Relaxed structures from a DFT study of interstitial H near the interface of SiO2 on 4H-SiC(1-100)

They can include metastable forms and reference structures, such as a clean host or a free molecule. Learned potentials proposed many of the starting structures, and made any amorphous part.

A periodic cell (C80H5O69Si112, charge -1), relaxed in r2SCAN:
266
Lattice="12.3112 0 0 0 10.0772 0 -0.1149 0.7693 25.09" pbc="T T T"
C 4.609 7.186 0.14
Si 7.627 5.159 0.169
Si 4.533 5.272 0.159
C 7.764 7.064 0.188
C 1.493 7.178 0.224
H 3.039 10.024 0.159
Si 10.752 5.139 0.33
Si 1.482 5.288 0.298
C 10.745 7.03 0.358
C 6.08 4.57 1.033
Si 6.166 7.766 1.042
Si 12.296 2.646 1.143
Si 6.1 2.686 1.122
Si 3.03 2.776 1.109
C 9.157 4.535 1.107
Si 3.059 7.757 1.118
C 6.17 9.65 1.144
Si 9.188 2.691 1.209
C 12.301 4.531 1.153
C 3.038 4.671 1.165
Si 9.215 7.753 1.184
Si 12.283 7.756 1.171
C 3.046 9.625 1.183
C 9.194 9.648 1.163
C 12.236 9.634 1.177
Si 1.501 0.189 2.028
Si 4.596 0.197 2.01
C 1.53 2.081 2.011
C 4.555 2.095 1.986
C 7.637 2.08 2.05
Si 7.667 0.184 2.077
Si 10.724 0.182 2.083
C 10.744 2.077 2.056
C 6.15 7.111 2.837
Si 3.046 5.244 2.93
Si 6.114 5.211 2.858
Si 9.183 5.207 2.897
Si 12.279 5.196 2.929
C 3.055 7.133 2.903
C 9.206 7.104 2.931
C 12.285 7.098 2.927
Si 1.512 2.701 3.798
Si 4.573 2.703 3.783
Si 7.653 2.701 3.814
Si 10.741 2.7 3.822
C 1.506 4.591 3.809
C 4.588 4.594 3.78
C 7.649 4.589 3.777
C 10.725 4.588 3.798
Si 1.514 7.743 3.812
Si 4.604 7.746 3.773
Si 7.663 7.731 3.803
Si 10.745 7.729 3.823
C 1.5 9.63 3.804
C 4.597 9.634 3.789
C 7.669 9.619 3.831
C 10.734 9.618 3.837
Si 3.048 0.176 4.687
Si 6.124 0.178 4.7
Si 9.202 0.179 4.725
Si 12.279 0.182 4.709
C 3.043 2.072 4.675
C 6.114 2.072 4.672
C 9.198 2.077 4.704
C 12.281 2.079 4.691
Si 1.494 5.22 5.583
Si 4.587 5.219 5.561
Si 7.662 5.22 5.564
Si 10.731 5.222 5.586
C 1.509 7.116 5.589
C 4.598 7.117 5.557
C 7.663 7.112 5.578
C 10.738 7.114 5.591
Si 6.121 2.695 6.446
C 3.035 4.587 6.434
C 6.13 4.585 6.426
Si 3.04 2.696 6.451
Si 9.204 2.705 6.487
Si 12.275 2.707 6.472
C 9.198 4.594 6.474
C 12.263 4.595 6.474
Si 3.058 7.735 6.476
Si 6.127 7.736 6.476
Si 9.201 7.741 6.484
Si 12.274 7.741 6.485
C 3.043 9.621 6.462
C 6.132 9.621 6.469
C 9.208 9.631 6.492
C 12.277 9.63 6.478
C 4.586 2.045 7.297
C 1.496 2.081 7.341
C 7.656 2.081 7.35
C 10.748 2.088 7.38
Si 4.587 10.235 7.35
Si 1.503 10.264 7.363
Si 7.666 10.262 7.37
Si 10.749 10.267 7.386
Si 3.02 5.216 8.213
Si 6.131 5.219 8.196
Si 9.201 5.231 8.268
Si 12.262 5.23 8.268
C 3.058 7.109 8.258
C 6.135 7.108 8.251
C 9.201 7.125 8.259
C 12.261 7.123 8.257
C 4.582 4.532 8.943
Si 4.581 2.678 9.046
Si 1.492 2.712 9.121
Si 7.652 2.716 9.13
C 1.488 4.598 9.123
C 7.644 4.603 9.11
Si 1.502 7.745 9.127
C 1.498 9.636 9.133
C 4.594 9.601 9.126
C 7.672 9.64 9.142
Si 10.754 2.718 9.175
C 10.73 4.61 9.196
Si 4.612 7.691 9.195
Si 7.666 7.751 9.157
Si 10.728 7.751 9.173
C 10.754 9.641 9.162
C 3.052 2.063 9.908
C 6.096 2.096 9.976
C 9.195 2.082 10.005
H 4.549 4.861 9.98
Si 3.053 10.252 9.996
Si 6.121 10.283 10.001
Si 9.216 10.277 10.039
C -0.016 2.104 10.091
Si -0.022 10.276 10.075
Si 1.538 5.242 10.921
Si 7.643 5.25 10.874
C 1.502 7.144 10.875
C 7.671 7.155 10.946
Si 10.75 5.263 11.016
C 4.655 7.157 11.038
C 10.711 7.155 10.974
Si 3.03 2.752 11.619
Si 6.056 2.704 11.756
Si 9.221 2.693 11.775
C 3.012 4.582 11.781
C 9.158 4.572 11.765
Si -0.025 7.759 11.795
Si 3.031 7.779 11.784
C 3.057 9.632 11.765
C 6.147 9.728 11.774
C 9.229 9.697 11.829
Si -0.005 2.774 11.914
C -0.015 4.664 11.92
Si 9.185 7.821 11.866
Si 6.177 7.874 11.853
C -0.02 9.626 11.87
C 6.311 4.542 11.975
Si 4.71 5.503 11.991
C 1.592 2.053 12.639
C 4.495 2.122 12.628
C 7.628 2.12 12.638
Si 4.574 10.313 12.65
C 10.74 2.095 12.698
Si 1.559 10.244 12.678
Si 7.669 10.346 12.675
Si 10.772 10.3 12.778
O 8.824 4.912 13.175
O 12.22 7.1 13.293
O 2.853 7.156 13.266
Si 3.113 5.475 13.534
O 6.405 7.549 13.478
O 8.994 7.564 13.503
Si 7.297 4.403 13.585
Si 0.159 5.514 13.623
H 10.667 2.493 13.72
O 7.432 2.793 13.936
O 2.049 2.481 13.967
H 4.605 9.806 14.037
Si 3.675 2.768 14.174
O 1.614 5.276 14.246
O 1.727 9.742 14.216
O 7.657 9.742 14.197
Si 7.689 8.111 14.338
O 10.834 9.839 14.358
O 3.891 4.337 14.531
O 11.424 5.082 14.793
O 6.753 5.107 14.903
O 4.119 1.987 15.51
Si 1.782 8.986 15.637
O 2.811 7.726 15.763
O 7.676 7.808 15.929
O 0.255 8.505 15.939
Si 11.213 9.403 15.874
Si 11.35 4.668 16.344
O 11.039 3.077 16.443
Si 6.118 5.12 16.385
O 5.082 6.371 16.449
O 9.982 8.667 16.596
O 2.296 10.071 16.748
O 11.54 0.595 16.808
Si 4.005 7.495 16.839
Si 4.199 2.794 16.909
O 5.513 3.715 16.913
O 10.104 5.416 17.049
O 4.645 8.991 17.12
O 2.991 3.842 17.165
O 0.448 4.915 17.151
Si 8.535 8.339 17.231
O 7.377 5.265 17.354
Si 11.718 2.021 17.461
O 0.954 2.41 17.718
Si 3.599 10.124 17.719
Si 1.543 3.918 17.841
O 4.197 1.539 17.953
Si 8.805 5.519 18.008
O 7.791 9.623 17.951
O 3.274 7.059 18.228
O 8.715 7.133 18.339
O 11.048 2.137 18.926
O 8.933 4.354 19.157
O 3.174 9.564 19.189
O 1.788 4.338 19.383
Si 8.026 10.196 19.482
Si 3.334 7.988 19.553
O 9.602 9.79 19.607
O 7.896 1.779 19.767
O 4.816 7.764 20.155
Si 8.575 3.236 20.306
O 11.696 8.141 20.333
Si 11.289 2.144 20.526
O 2.087 7.57 20.471
O 7.021 9.309 20.46
Si 10.681 9.363 20.727
Si 1.195 4.33 20.877
O 0.199 3.066 21.032
O 11.553 10.701 21.036
O 9.908 2.76 21.102
O 0.371 5.723 21.082
Si 0.609 7.328 21.065
Si 6.117 8.062 21.057
O 6.942 6.669 21.224
O 7.791 4.168 21.423
O 2.439 4.135 21.934
O 9.678 8.969 21.926
Si 7.808 5.638 22.144
O 9.247 6.419 22.334
O 5.505 8.336 22.526
O 0.613 7.902 22.564
Si 9.378 7.886 23.052
O 2.939 8.955 23.098
Si 2.746 4.502 23.477
Si 1.408 8.788 23.634
Si 4.477 8.921 23.602
O 4.098 5.413 23.736
O 7.314 5.462 23.693
O 0.775 10.304 23.674
O 4.962 10.49 23.724
O 7.645 0.892 23.842
O 10.495 0.863 23.873
O 1.46 5.419 23.888
O 8.001 8.236 23.885
H 10.696 5.495 24.009
O 10.653 8.125 24.03
Si 6.171 1.11 24.542
Si 11.983 1.033 24.551
Si 9.07 1.198 24.585
O 2.861 3.254 24.55
O -0.095 2.653 24.749
O 5.961 2.721 24.729
O 9.08 2.821 24.795

A periodic cell (C80H5O69Si112, net moment 1 μB), relaxed in r2SCAN:
266
Lattice="12.3112 0 0 0 10.0772 0 -0.1149 0.7693 25.09" pbc="T T T"
Si 7.63 5.163 0.184
Si 4.535 5.274 0.17
C 7.767 7.067 0.201
C 1.496 7.179 0.234
C 4.612 7.188 0.151
H 3.041 10.027 0.171
Si 10.756 5.14 0.345
Si 1.486 5.289 0.309
C 10.748 7.032 0.368
C 6.082 4.573 1.05
Si 6.169 7.769 1.05
Si 6.103 2.689 1.135
Si 3.033 2.78 1.12
C 9.16 4.538 1.124
Si 3.062 7.76 1.125
Si 12.301 2.648 1.156
Si 9.191 2.694 1.223
C -0.005 4.533 1.171
C 3.041 4.673 1.181
Si 9.22 7.755 1.194
Si 12.287 7.757 1.18
C 3.049 9.628 1.195
C 12.24 9.636 1.19
C 6.174 9.652 1.157
C 9.199 9.65 1.176
Si 1.504 0.192 2.039
Si 4.599 0.202 2.018
C 1.534 2.084 2.029
C 4.558 2.1 2.002
Si 7.671 0.187 2.087
Si 10.729 0.183 2.094
C 7.64 2.083 2.066
C 10.749 2.078 2.071
C 6.155 7.114 2.849
Si 3.052 5.247 2.946
Si 6.115 5.214 2.873
Si 9.187 5.209 2.911
Si 12.287 5.198 2.944
C 3.058 7.136 2.914
C 9.214 7.106 2.945
C 12.291 7.099 2.94
Si 1.518 2.704 3.814
Si 4.576 2.708 3.797
Si 7.657 2.703 3.826
Si 10.747 2.701 3.833
C 1.515 4.594 3.837
C 4.591 4.598 3.805
C 7.652 4.591 3.796
C 10.733 4.588 3.815
Si 1.518 7.744 3.821
Si 7.67 7.732 3.808
Si 10.753 7.729 3.835
Si 4.609 7.752 3.773
C 1.504 9.632 3.82
C 4.6 9.639 3.8
C 7.674 9.62 3.844
C 10.741 9.618 3.852
Si 3.052 0.181 4.695
Si 6.129 0.184 4.704
Si 9.208 0.179 4.733
Si 12.284 0.181 4.722
C 3.049 2.075 4.697
C 6.117 2.075 4.688
C 9.204 2.077 4.717
C 12.286 2.079 4.71
Si 1.502 5.221 5.612
Si 4.593 5.221 5.596
Si 7.669 5.22 5.581
Si 10.74 5.222 5.596
C 1.513 7.117 5.606
C 4.602 7.131 5.564
C 7.673 7.114 5.587
C 10.749 7.113 5.608
Si 3.041 2.692 6.471
Si 6.13 2.69 6.458
Si 9.211 2.702 6.493
Si 12.278 2.704 6.486
C 3.034 4.572 6.484
C 6.144 4.567 6.452
C 9.209 4.592 6.483
C 12.268 4.593 6.498
Si -0.03 7.739 6.503
Si 3.056 7.748 6.479
Si 9.211 7.74 6.491
Si 6.142 7.751 6.471
C -0.029 9.627 6.498
C 3.047 9.632 6.479
C 6.135 9.634 6.48
C 9.215 9.628 6.504
C 4.59 2.073 7.331
C 1.496 2.074 7.363
C 7.668 2.074 7.358
C 10.752 2.085 7.399
H 4.59 5.916 7.376
Si 1.506 10.259 7.378
Si 4.591 10.256 7.357
Si 7.676 10.26 7.376
Si 10.752 10.263 7.398
Si 6.108 5.22 8.228
Si 3.066 5.217 8.279
Si 9.207 5.225 8.266
Si 12.263 5.222 8.285
C -0.038 7.116 8.29
C 3.057 7.125 8.276
C 6.153 7.127 8.25
C 9.213 7.118 8.27
Si 1.487 2.696 9.133
Si 4.594 2.691 9.09
Si 7.664 2.706 9.127
C 7.654 4.593 9.101
C 4.597 9.617 9.128
Si 10.752 2.711 9.191
C 1.49 4.585 9.154
C 4.608 4.57 9.198
C 10.728 4.602 9.214
Si 1.507 7.743 9.162
Si 4.624 7.738 9.153
Si 7.685 7.748 9.161
Si 10.732 7.745 9.188
C 1.5 9.628 9.16
C 7.683 9.632 9.15
C 10.757 9.635 9.18
C 3.05 2.042 9.921
C 6.113 2.064 9.967
C 9.197 2.078 10.028
Si 3.059 10.224 10.016
Si 6.132 10.26 10.003
C -0.015 2.096 10.115
Si -0.024 10.269 10.091
Si 9.219 10.272 10.054
Si 7.646 5.231 10.849
Si 1.484 5.231 10.923
C 1.518 7.123 10.939
C 4.665 7.109 10.938
C 7.683 7.13 10.944
Si 4.648 5.213 10.997
Si 10.719 5.254 11.023
C 10.713 7.147 10.998
Si 3.035 2.696 11.619
Si 6.068 2.673 11.721
Si 9.21 2.682 11.801
C 3.031 4.584 11.756
C 9.122 4.558 11.781
Si 3.11 7.693 11.784
Si -0.031 7.76 11.818
Si 6.175 7.796 11.839
C 3.074 9.564 11.801
C 6.139 9.67 11.77
C 9.221 9.69 11.845
Si -0.016 2.751 11.935
C 6.209 4.546 11.869
C -0.046 4.646 11.934
Si 9.177 7.812 11.883
C -0.02 9.623 11.888
C 4.515 2.086 12.598
C 7.605 2.111 12.639
C 1.611 2.045 12.656
C 10.734 2.084 12.724
Si 1.567 10.217 12.695
Si 4.592 10.272 12.66
Si 7.649 10.323 12.682
Si 10.761 10.288 12.799
O 8.701 4.94 13.154
O 3.279 6.921 13.239
O 12.238 7.102 13.321
Si 7.158 4.443 13.532
Si 2.986 5.33 13.463
O 6.383 7.487 13.468
O 8.975 7.557 13.517
Si 0.078 5.503 13.622
H 10.665 2.475 13.749
O 7.312 2.83 13.894
O 2.121 2.517 13.958
Si 3.766 2.769 14.133
H 4.626 9.814 14.065
O 1.558 5.242 14.206
O 1.719 9.711 14.227
O 7.61 9.713 14.198
O 4.004 4.397 14.334
Si 7.656 8.082 14.345
O 10.82 9.82 14.371
O 11.374 5.084 14.805
O 6.654 5.117 14.876
O 4.202 2.068 15.496
O 2.79 7.734 15.745
Si 1.756 8.991 15.67
O 7.648 7.801 15.938
Si 11.184 9.402 15.899
O 0.232 8.509 15.967
Si 11.326 4.678 16.37
Si 6.107 5.157 16.394
O 11.014 3.09 16.456
O 5.074 6.407 16.458
O 9.952 8.665 16.608
O 11.514 0.608 16.806
Si 3.985 7.523 16.835
O 2.274 10.092 16.756
Si 4.193 2.834 16.925
O 5.483 3.779 16.968
O 2.951 3.858 17.087
O 0.443 4.928 17.135
O 10.116 5.45 17.091
O 4.62 9.023 17.099
Si 8.502 8.343 17.247
O 7.412 5.267 17.292
Si 11.695 2.03 17.472
O 0.934 2.421 17.712
Si 3.581 10.145 17.728
Si 1.529 3.926 17.833
O 4.163 1.569 17.944
Si 8.797 5.53 18.027
O 7.771 9.633 17.961
O 3.25 7.096 18.221
O 8.675 7.14 18.357
O 11.031 2.143 18.934
O 8.901 4.36 19.165
O 3.179 9.586 19.198
O 1.808 4.334 19.369
Si 8.02 10.199 19.497
Si 3.333 8.006 19.562
O 9.595 9.788 19.611
O 7.893 1.781 19.783
O 4.819 7.769 20.144
Si 8.564 3.24 20.324
O 11.696 8.15 20.341
Si 11.284 2.154 20.536
O 2.088 7.592 20.478
O 7.017 9.31 20.471
Si 10.676 9.369 20.736
Si 1.207 4.334 20.87
O 0.206 3.074 21.016
O 11.544 10.71 21.041
O 9.908 2.778 21.11
O 0.385 5.728 21.063
Si 0.609 7.335 21.07
Si 6.113 8.061 21.064
O 6.938 6.668 21.232
O 7.784 4.17 21.442
O 2.442 4.142 21.937
O 9.676 8.974 21.936
Si 7.803 5.641 22.159
O 9.243 6.422 22.346
O 5.495 8.333 22.528
O 0.614 7.896 22.574
Si 9.378 7.889 23.063
O 2.938 8.957 23.109
Si 2.747 4.503 23.485
Si 1.407 8.787 23.642
Si 4.476 8.922 23.61
O 4.098 5.414 23.749
O 7.312 5.467 23.709
O 0.774 10.303 23.683
O 4.967 10.489 23.735
O 7.649 0.896 23.855
O 10.498 0.867 23.885
O 1.462 5.418 23.9
O 8.001 8.24 23.899
H 10.7 5.491 24.025
O 10.654 8.125 24.041
Si 11.987 1.035 24.561
Si 6.174 1.113 24.551
Si 9.073 1.202 24.597
O 2.862 3.257 24.562
O 5.962 2.723 24.744
O -0.089 2.654 24.765
O 9.084 2.824 24.811

A periodic cell (C80H5O69Si112, net moment 1 μB), relaxed in r2SCAN:
266
Lattice="12.3112 0 0 0 10.0772 0 -0.1149 0.7693 25.09" pbc="T T T"
C 4.611 7.189 0.141
Si 7.629 5.163 0.173
Si 4.535 5.275 0.159
C 7.766 7.068 0.192
C 1.496 7.18 0.225
H 3.041 10.027 0.161
Si 10.756 5.141 0.335
Si 1.485 5.29 0.298
C 10.748 7.033 0.358
C 6.081 4.574 1.04
Si 6.168 7.77 1.041
Si 12.301 2.648 1.145
Si 6.102 2.689 1.125
Si 3.033 2.78 1.109
C 9.159 4.538 1.114
Si 3.062 7.76 1.116
C 6.173 9.653 1.147
Si 9.191 2.694 1.212
C -0.005 4.534 1.161
C 3.04 4.674 1.169
Si 9.219 7.756 1.185
Si 12.287 7.758 1.169
C 3.049 9.628 1.185
C 12.24 9.636 1.179
C 9.198 9.651 1.166
Si 1.504 0.192 2.028
Si 4.598 0.202 2.01
C 1.533 2.085 2.018
C 4.557 2.1 1.992
Si 7.67 0.188 2.077
Si 10.729 0.184 2.083
C 7.639 2.084 2.055
C 10.749 2.079 2.059
C 6.153 7.115 2.841
Si 3.049 5.248 2.933
Si 6.115 5.215 2.862
Si 9.187 5.21 2.901
Si 12.288 5.199 2.935
C 3.058 7.136 2.905
C 9.213 7.106 2.935
C 12.291 7.1 2.929
Si 1.517 2.704 3.803
Si 4.575 2.707 3.786
Si 7.656 2.703 3.816
Si 10.747 2.701 3.821
C 1.516 4.594 3.829
C 4.588 4.598 3.79
C 7.651 4.592 3.786
C 10.733 4.589 3.803
Si 1.517 7.745 3.811
Si 7.669 7.734 3.799
Si 10.752 7.73 3.824
Si 4.607 7.751 3.77
C 1.504 9.633 3.809
C 4.599 9.639 3.792
C 7.673 9.622 3.834
C 10.74 9.619 3.841
Si 3.051 0.182 4.687
Si 6.128 0.185 4.697
Si 9.208 0.179 4.722
Si 12.284 0.182 4.711
C 3.046 2.078 4.686
C 6.116 2.078 4.678
C 9.205 2.077 4.704
C 12.286 2.08 4.699
Si 1.507 5.223 5.604
Si 4.586 5.229 5.565
Si 7.667 5.227 5.568
Si 10.741 5.222 5.584
C 1.513 7.117 5.595
C 4.598 7.124 5.559
C 7.673 7.118 5.577
C 10.75 7.112 5.597
C 6.123 4.606 6.432
Si 3.038 2.701 6.458
Si 6.124 2.703 6.455
Si 9.216 2.703 6.479
Si 12.278 2.704 6.475
C 3.054 4.593 6.485
C 9.207 4.593 6.472
C 12.27 4.593 6.487
Si -0.029 7.739 6.492
Si 3.058 7.738 6.47
Si 6.136 7.74 6.463
Si 9.212 7.74 6.479
C -0.029 9.627 6.487
C 3.045 9.625 6.467
C 6.133 9.627 6.47
C 9.217 9.626 6.492
C 4.571 2.058 7.309
C 7.682 2.062 7.338
Si 4.588 10.248 7.345
C 1.496 2.077 7.35
C 10.753 2.085 7.389
Si 1.507 10.259 7.366
Si 7.675 10.252 7.363
Si 10.753 10.263 7.387
H 6.124 3.357 8.216
Si 6.123 5.218 8.226
C 6.146 7.117 8.236
Si 3.048 5.223 8.273
Si 9.217 5.229 8.254
Si 12.263 5.223 8.273
C -0.036 7.116 8.279
C 3.061 7.116 8.259
C 9.214 7.12 8.258
Si 1.489 2.694 9.122
Si 4.6 2.703 9.072
Si 7.663 2.704 9.117
C 1.488 4.585 9.144
C 7.676 4.606 9.103
Si 1.514 7.741 9.146
Si 4.622 7.726 9.136
Si 7.677 7.743 9.145
C 1.502 9.627 9.148
C 4.596 9.61 9.116
C 7.682 9.628 9.139
Si 10.753 2.71 9.181
C 4.59 4.608 9.175
C 10.731 4.602 9.204
Si 10.733 7.746 9.176
C 10.758 9.635 9.169
C 3.052 2.044 9.911
C 6.112 2.05 9.977
C 9.201 2.075 10.02
Si 3.061 10.224 10.004
Si 6.129 10.25 9.994
Si 9.218 10.27 10.043
C -0.014 2.095 10.104
Si -0.022 10.268 10.079
Si 7.651 5.235 10.848
Si 1.484 5.232 10.913
C 1.519 7.123 10.926
C 4.665 7.111 10.927
C 7.681 7.132 10.934
Si 4.645 5.22 10.985
Si 10.72 5.255 11.014
C 10.713 7.147 10.987
Si 3.036 2.695 11.609
Si 6.067 2.671 11.72
C 3.032 4.583 11.746
Si 9.211 2.681 11.793
C 9.124 4.558 11.776
Si 3.109 7.694 11.772
Si -0.029 7.761 11.805
Si 6.174 7.795 11.831
C 3.074 9.565 11.79
C 6.138 9.667 11.764
C 9.221 9.69 11.835
Si -0.015 2.751 11.924
C 6.208 4.546 11.857
C -0.045 4.646 11.924
Si 9.177 7.814 11.872
C -0.019 9.623 11.877
C 1.611 2.045 12.646
C 4.514 2.085 12.593
C 7.606 2.111 12.633
C 10.736 2.083 12.715
Si 1.567 10.218 12.684
Si 4.59 10.271 12.652
Si 7.649 10.322 12.673
Si 10.762 10.287 12.788
O 8.7 4.939 13.149
O 3.278 6.922 13.228
O 12.239 7.102 13.308
Si 7.156 4.443 13.524
Si 2.986 5.33 13.452
O 6.383 7.484 13.46
O 8.975 7.556 13.505
Si 0.078 5.503 13.611
H 10.669 2.474 13.741
O 2.119 2.517 13.949
O 7.311 2.83 13.887
Si 3.762 2.769 14.126
H 4.624 9.812 14.056
O 1.558 5.243 14.196
O 1.72 9.711 14.216
O 7.61 9.711 14.188
O 4.002 4.397 14.326
Si 7.656 8.081 14.334
O 10.82 9.819 14.36
O 11.374 5.086 14.794
O 6.649 5.117 14.866
O 4.2 2.069 15.489
O 2.792 7.736 15.735
Si 1.757 8.992 15.66
O 7.649 7.8 15.928
Si 11.184 9.402 15.889
O 0.233 8.51 15.957
O 11.013 3.092 16.446
Si 11.328 4.679 16.36
Si 6.107 5.157 16.385
O 5.074 6.407 16.452
O 9.952 8.665 16.598
O 2.275 10.093 16.746
O 11.513 0.609 16.795
Si 3.985 7.523 16.826
Si 4.193 2.834 16.917
O 5.484 3.779 16.96
O 2.951 3.858 17.079
O 0.444 4.929 17.124
O 10.118 5.452 17.083
O 4.62 9.024 17.092
Si 8.502 8.343 17.236
O 7.415 5.265 17.278
Si 11.694 2.03 17.462
O 0.934 2.421 17.702
Si 3.581 10.146 17.719
Si 1.529 3.926 17.823
O 4.164 1.569 17.936
Si 8.798 5.53 18.017
O 7.771 9.633 17.95
O 3.248 7.096 18.211
O 8.674 7.14 18.347
O 11.03 2.143 18.924
O 8.901 4.361 19.155
O 3.178 9.587 19.189
O 1.806 4.335 19.36
Si 8.019 10.199 19.487
Si 3.332 8.007 19.552
O 9.594 9.788 19.601
O 7.892 1.782 19.772
O 4.817 7.769 20.134
Si 8.564 3.241 20.314
O 11.694 8.15 20.332
Si 11.283 2.154 20.526
O 2.087 7.592 20.469
O 7.016 9.31 20.46
Si 10.674 9.369 20.727
Si 1.206 4.335 20.86
O 0.205 3.074 21.006
O 11.543 10.71 21.031
O 9.907 2.779 21.1
O 0.384 5.728 21.054
Si 0.608 7.336 21.061
Si 6.112 8.061 21.053
O 6.936 6.668 21.222
O 7.783 4.171 21.431
O 2.442 4.142 21.926
O 9.674 8.975 21.927
Si 7.802 5.642 22.149
O 9.242 6.423 22.336
O 5.494 8.334 22.517
O 0.613 7.896 22.565
Si 9.376 7.891 23.053
O 2.938 8.957 23.099
Si 2.747 4.504 23.474
Si 1.407 8.788 23.632
Si 4.476 8.923 23.6
O 4.098 5.415 23.738
O 7.311 5.467 23.699
O 0.773 10.303 23.672
O 4.966 10.49 23.725
O 7.648 0.896 23.845
O 10.497 0.868 23.875
O 1.461 5.418 23.889
O 7.999 8.241 23.889
H 10.7 5.491 24.015
O 10.652 8.127 24.031
Si 6.173 1.114 24.541
Si 11.986 1.035 24.551
Si 9.073 1.203 24.586
O 2.861 3.257 24.551
O 5.961 2.724 24.734
O -0.09 2.655 24.753
O 9.083 2.825 24.8
